Relaxed structures from a DFT study of the reaction COOH* → CO2* + H* on Mo(110) precovered with 10.7 O per nm²

They can include metastable forms and reference structures, such as a clean host or a free molecule. Learned potentials proposed many of the starting structures, and made any amorphous part.

A slab (Mo64O12), relaxed in rev-vdW-DF2 with the first 32 atoms held:
76
Lattice="10.9074 0 0 -3.6358 10.2836 0 0 0 22.5" pbc="T T F"
Mo 0 0 6
Mo 2.727 0 6
Mo 5.454 0 6
Mo 8.181 0 6
Mo -0.909 2.571 6
Mo 1.818 2.571 6
Mo 4.545 2.571 6
Mo 7.272 2.571 6
Mo -1.818 5.142 6
Mo 0.909 5.142 6
Mo 3.636 5.142 6
Mo 6.363 5.142 6
Mo -2.727 7.713 6
Mo 0 7.713 6
Mo 2.727 7.713 6
Mo 5.454 7.713 6
Mo 0.909 1.285 8.226
Mo 3.636 1.285 8.226
Mo 6.363 1.285 8.226
Mo 9.089 1.285 8.226
Mo 0 3.856 8.226
Mo 2.727 3.856 8.226
Mo 5.454 3.856 8.226
Mo 8.181 3.856 8.226
Mo -0.909 6.427 8.226
Mo 1.818 6.427 8.226
Mo 4.545 6.427 8.226
Mo 7.272 6.427 8.226
Mo -1.818 8.998 8.226
Mo 0.909 8.998 8.226
Mo 3.636 8.998 8.226
Mo 6.363 8.998 8.226
Mo 3.664 5.136 10.442
Mo 6.398 5.117 10.428
Mo 2.758 7.691 10.434
Mo 5.469 7.688 10.442
Mo -0.903 2.567 10.483
Mo 1.835 2.562 10.482
Mo 4.577 2.565 10.485
Mo 7.29 2.561 10.477
Mo -1.802 5.128 10.477
Mo 0.929 5.138 10.469
Mo -2.711 7.685 10.485
Mo 0.039 7.686 10.486
Mo -3.622 10.271 10.482
Mo -0.874 10.259 10.496
Mo 1.856 10.256 10.486
Mo 4.555 10.267 10.469
Mo 4.594 6.393 12.55
Mo 1.003 1.219 12.745
Mo 3.732 1.165 12.722
Mo 6.463 1.227 12.727
Mo 9.176 1.28 12.725
Mo 2.75 3.737 12.651
Mo 0.035 3.776 12.726
Mo 5.435 3.825 12.684
Mo 1.937 6.302 12.664
Mo -0.82 6.352 12.727
Mo 7.295 6.455 12.684
Mo -1.672 8.948 12.722
Mo 1.094 8.867 12.724
Mo 3.794 8.928 12.664
Mo 6.482 9.015 12.651
Mo 8.162 3.87 12.759
O 5.077 0.21 13.881
O 7.778 0.206 13.871
O 2.323 0.285 13.926
O 10.482 0.312 13.896
O 1.382 2.868 13.896
O 4.061 2.869 13.862
O 6.741 2.914 13.886
O 9.513 2.914 13.919
O 0.581 5.453 13.87
O 8.589 5.527 13.886
O -0.324 7.998 13.881
O 7.739 8.07 13.862
